Relaxed surfaces of CoNiP (Pnma)

Miller indices refer to the conventional cell with roughly a = 5.6 Å, b = 3.4 Å, c = 6.5 Å. A slab's termination, or an adsorbate's site, needn't be the most stable one. Unless it was free, the lattice is the bulk crystal's, which may come from another functional.

A (210) slab with N added as an adsorbate (16 Co, 1 N, 16 Ni and 16 P atoms), relaxed in RPBE with the first 26 atoms held:
49
Lattice="6.5814 0 0 0 9.0697 0 0 0 21.9953" pbc="T T F"
P 0.847 3.489 5.857
P 2.444 8.024 5.857
Ni 1.144 1.075 6.151
Ni 2.147 5.61 6.151
Co 2.867 3.023 6.36
Co 0.424 7.558 6.36
Co 3.691 0.654 6.454
Co 6.181 5.189 6.454
Ni 5.58 2.61 6.843
Ni 4.292 7.145 6.843
P 5.75 0.204 6.906
P 4.122 4.738 6.906
P 2.497 1.618 8.01
P 0.794 6.152 8.01
Ni 1.089 3.696 8.263
Ni 2.202 8.231 8.263
Co 0.441 1.161 8.571
Co 2.849 5.695 8.571
Co 3.768 3.327 8.673
Co 6.104 7.862 8.673
Ni 4.332 0.755 9.054
Ni 5.54 5.29 9.054
P 5.788 2.861 9.248
P 4.084 7.396 9.248
P 2.497 4.284 10.247
P 0.793 8.819 10.247
Ni 2.26 1.887 10.442
Ni 1.03 6.397 10.461
Co 0.478 3.82 10.849
Co 2.834 8.388 10.806
Co 6.136 1.439 10.912
Co 3.691 5.977 10.93
Ni 4.369 3.479 11.298
Ni 5.537 7.925 11.267
P 4.094 1.021 11.484
P 5.768 5.521 11.484
P 0.837 2.314 12.545
P 2.518 7.031 12.559
Ni 0.981 9.002 12.666
Co 2.89 1.963 13.044
Ni 2.247 4.57 13.005
Co 3.742 8.718 13.149
Co 6.239 4.115 13.219
Co 0.502 6.416 13.169
Ni 4.49 6.19 13.295
Ni 5.448 1.596 13.356
P 4.178 3.582 13.729
P 5.739 8.179 13.68
N 0.834 5.001 14.161

A (210) slab with N added as an adsorbate (16 Co, 1 N, 16 Ni and 16 P atoms), relaxed in RPBE with the first 26 atoms held:
49
Lattice="6.5814 0 0 0 9.0697 0 0 0 21.9953" pbc="T T F"
P 0.847 3.489 5.857
P 2.444 8.024 5.857
Ni 1.144 1.075 6.151
Ni 2.147 5.61 6.151
Co 2.867 3.023 6.36
Co 0.424 7.558 6.36
Co 3.691 0.654 6.454
Co 6.181 5.189 6.454
Ni 5.58 2.61 6.843
Ni 4.292 7.145 6.843
P 5.75 0.204 6.906
P 4.122 4.738 6.906
P 2.497 1.618 8.01
P 0.794 6.152 8.01
Ni 1.089 3.696 8.263
Ni 2.202 8.231 8.263
Co 0.441 1.161 8.571
Co 2.849 5.695 8.571
Co 3.768 3.327 8.673
Co 6.104 7.862 8.673
Ni 4.332 0.755 9.054
Ni 5.54 5.29 9.054
P 5.788 2.861 9.248
P 4.084 7.396 9.248
P 2.497 4.284 10.247
P 0.793 8.819 10.247
Ni 2.247 1.855 10.426
Ni 1.047 6.399 10.476
Co 0.468 3.824 10.843
Co 2.818 8.344 10.829
Co 6.133 1.447 10.916
Co 3.731 5.981 10.946
Ni 4.37 3.42 11.243
Ni 5.517 7.963 11.252
P 5.788 5.536 11.445
P 4.082 0.978 11.469
P 0.806 2.429 12.579
P 2.505 6.907 12.632
Ni 0.999 9.063 12.616
Ni 2.337 4.496 12.662
Co 2.831 1.883 13.021
Co 6.099 4.176 13.237
Co 0.386 6.52 13.165
Co 3.706 8.647 13.152
Ni 5.431 1.596 13.328
Ni 4.566 6.099 13.438
P 5.752 8.36 13.64
P 4.078 3.505 13.663
N 6.253 5.483 14.393

A (210) slab (16 Co, 16 Ni and 16 P atoms), relaxed in RPBE with the first 26 atoms held:
48
Lattice="6.5814 0 0 0 9.0697 0 0 0 21.9953" pbc="T T F"
P 0.847 3.489 5.857
P 2.444 8.024 5.857
Ni 1.144 1.075 6.151
Ni 2.147 5.61 6.151
Co 2.867 3.023 6.36
Co 0.424 7.558 6.36
Co 3.691 0.654 6.454
Co 6.181 5.189 6.454
Ni 5.58 2.61 6.843
Ni 4.292 7.145 6.843
P 5.75 0.204 6.906
P 4.122 4.738 6.906
P 2.497 1.618 8.01
P 0.794 6.152 8.01
Ni 1.089 3.696 8.263
Ni 2.202 8.231 8.263
Co 0.441 1.161 8.571
Co 2.849 5.695 8.571
Co 3.768 3.327 8.673
Co 6.104 7.862 8.673
Ni 4.332 0.755 9.054
Ni 5.54 5.29 9.054
P 5.788 2.861 9.248
P 4.084 7.396 9.248
P 2.497 4.284 10.247
P 0.793 8.819 10.247
Ni 2.249 1.854 10.448
Ni 1.042 6.39 10.447
Co 0.478 3.819 10.823
Co 2.812 8.353 10.823
Co 6.14 1.451 10.923
Co 3.731 5.986 10.922
Ni 4.38 3.449 11.237
Ni 5.49 7.985 11.235
P 4.086 0.988 11.487
P 5.786 5.525 11.485
P 0.829 2.405 12.591
P 2.461 6.942 12.591
Ni 0.992 -0.001 12.657
Ni 2.3 4.534 12.657
Co 2.887 1.953 13.042
Co 0.404 6.487 13.04
Co 6.163 4.124 13.138
Co 3.712 8.657 13.14
Ni 5.431 1.544 13.336
Ni 4.44 6.076 13.34
P 4.147 3.642 13.638
P 5.73 8.179 13.639

A (210) slab with O added as an adsorbate (16 Co, 16 Ni, 1 O and 16 P atoms), relaxed in RPBE with the first 26 atoms held:
49
Lattice="6.5814 0 0 0 9.0697 0 0 0 21.9953" pbc="T T F"
P 0.847 3.489 5.857
P 2.444 8.024 5.857
Ni 1.144 1.075 6.151
Ni 2.147 5.61 6.151
Co 2.867 3.023 6.36
Co 0.424 7.558 6.36
Co 3.691 0.654 6.454
Co 6.181 5.189 6.454
Ni 5.58 2.61 6.843
Ni 4.292 7.145 6.843
P 5.75 0.204 6.906
P 4.122 4.738 6.906
P 2.497 1.618 8.01
P 0.794 6.152 8.01
Ni 1.089 3.696 8.263
Ni 2.202 8.231 8.263
Co 0.441 1.161 8.571
Co 2.849 5.695 8.571
Co 3.768 3.327 8.673
Co 6.104 7.862 8.673
Ni 4.332 0.755 9.054
Ni 5.54 5.29 9.054
P 5.788 2.861 9.248
P 4.084 7.396 9.248
P 2.497 4.284 10.247
P 0.793 8.819 10.247
Ni 2.264 1.878 10.438
Ni 1.028 6.398 10.45
Co 0.482 3.816 10.846
Co 2.832 8.379 10.807
Co 6.134 1.439 10.911
Co 3.695 5.976 10.929
Ni 4.39 3.485 11.294
Ni 5.55 7.91 11.285
P 4.098 1 11.477
P 5.772 5.526 11.481
P 0.832 2.325 12.549
P 2.502 7.025 12.565
Ni 0.982 8.998 12.656
Ni 2.29 4.568 12.861
Co 2.89 1.946 13.03
Co 6.184 4.115 13.196
Co 0.481 6.42 13.158
Co 3.743 8.703 13.152
Ni 4.479 6.183 13.299
Ni 5.449 1.564 13.35
P 4.156 3.582 13.694
P 5.741 8.166 13.674
O 0.881 4.967 14.191

A (210) slab with O added as an adsorbate (16 Co, 16 Ni, 1 O and 16 P atoms), relaxed in RPBE with the first 26 atoms held:
49
Lattice="6.5814 0 0 0 9.0697 0 0 0 21.9953" pbc="T T F"
P 0.847 3.489 5.857
P 2.444 8.024 5.857
Ni 1.144 1.075 6.151
Ni 2.147 5.61 6.151
Co 2.867 3.023 6.36
Co 0.424 7.558 6.36
Co 3.691 0.654 6.454
Co 6.181 5.189 6.454
Ni 5.58 2.61 6.843
Ni 4.292 7.145 6.843
P 5.75 0.204 6.906
P 4.122 4.738 6.906
P 2.497 1.618 8.01
P 0.794 6.152 8.01
Ni 1.089 3.696 8.263
Ni 2.202 8.231 8.263
Co 0.441 1.161 8.571
Co 2.849 5.695 8.571
Co 3.768 3.327 8.673
Co 6.104 7.862 8.673
Ni 4.332 0.755 9.054
Ni 5.54 5.29 9.054
P 5.788 2.861 9.248
P 4.084 7.396 9.248
P 2.497 4.284 10.247
P 0.793 8.819 10.247
Ni 2.249 1.861 10.428
Ni 1.053 6.401 10.522
Co 0.465 3.82 10.839
Co 2.819 8.348 10.822
Co 6.132 1.444 10.917
Co 3.731 5.982 10.951
Ni 4.379 3.424 11.246
Ni 5.514 7.962 11.254
P 4.079 0.971 11.467
P 5.79 5.531 11.463
P 0.801 2.43 12.579
Ni 2.314 4.476 12.628
P 2.452 6.902 12.615
Ni 1.002 9.062 12.61
Co 2.829 1.875 13.018
Co 3.698 8.621 13.141
Co 6.097 4.159 13.233
Co 0.354 6.509 13.183
Ni 5.427 1.565 13.322
Ni 4.455 6.028 13.405
P 4.067 3.508 13.642
P 5.748 8.347 13.627
O 6.123 5.494 14.493

A (210) slab with O added as an adsorbate (16 Co, 16 Ni, 1 O and 16 P atoms), relaxed in RPBE with the first 26 atoms held:
49
Lattice="6.5814 0 0 0 9.0697 0 0 0 21.9953" pbc="T T F"
P 0.847 3.489 5.857
P 2.444 8.024 5.857
Ni 1.144 1.075 6.151
Ni 2.147 5.61 6.151
Co 2.867 3.023 6.36
Co 0.424 7.558 6.36
Co 3.691 0.654 6.454
Co 6.181 5.189 6.454
Ni 5.58 2.61 6.843
Ni 4.292 7.145 6.843
P 5.75 0.204 6.906
P 4.122 4.738 6.906
P 2.497 1.618 8.01
P 0.794 6.152 8.01
Ni 1.089 3.696 8.263
Ni 2.202 8.231 8.263
Co 0.441 1.161 8.571
Co 2.849 5.695 8.571
Co 3.768 3.327 8.673
Co 6.104 7.862 8.673
Ni 4.332 0.755 9.054
Ni 5.54 5.29 9.054
P 5.788 2.861 9.248
P 4.084 7.396 9.248
P 2.497 4.284 10.247
P 0.793 8.819 10.247
Ni 2.252 1.867 10.438
Ni 1.036 6.389 10.449
Co 0.477 3.823 10.829
Co 2.815 8.358 10.822
Co 6.151 1.457 10.929
Co 3.724 5.983 10.923
Ni 4.405 3.437 11.171
Ni 5.487 7.994 11.225
P 4.091 1.009 11.477
P 5.771 5.517 11.486
Ni 1.008 0.002 12.644
P 0.827 2.437 12.613
P 2.458 6.943 12.589
Ni 2.308 4.523 12.66
Co 2.912 1.984 13.025
Co 0.4 6.464 13.047
Co 6.05 4.108 13.141
Co 3.704 8.68 13.135
Ni 5.435 1.524 13.337
Ni 4.449 6.124 13.317
P 5.732 8.187 13.615
P 4.076 3.644 13.981
O 3.827 3.776 15.474
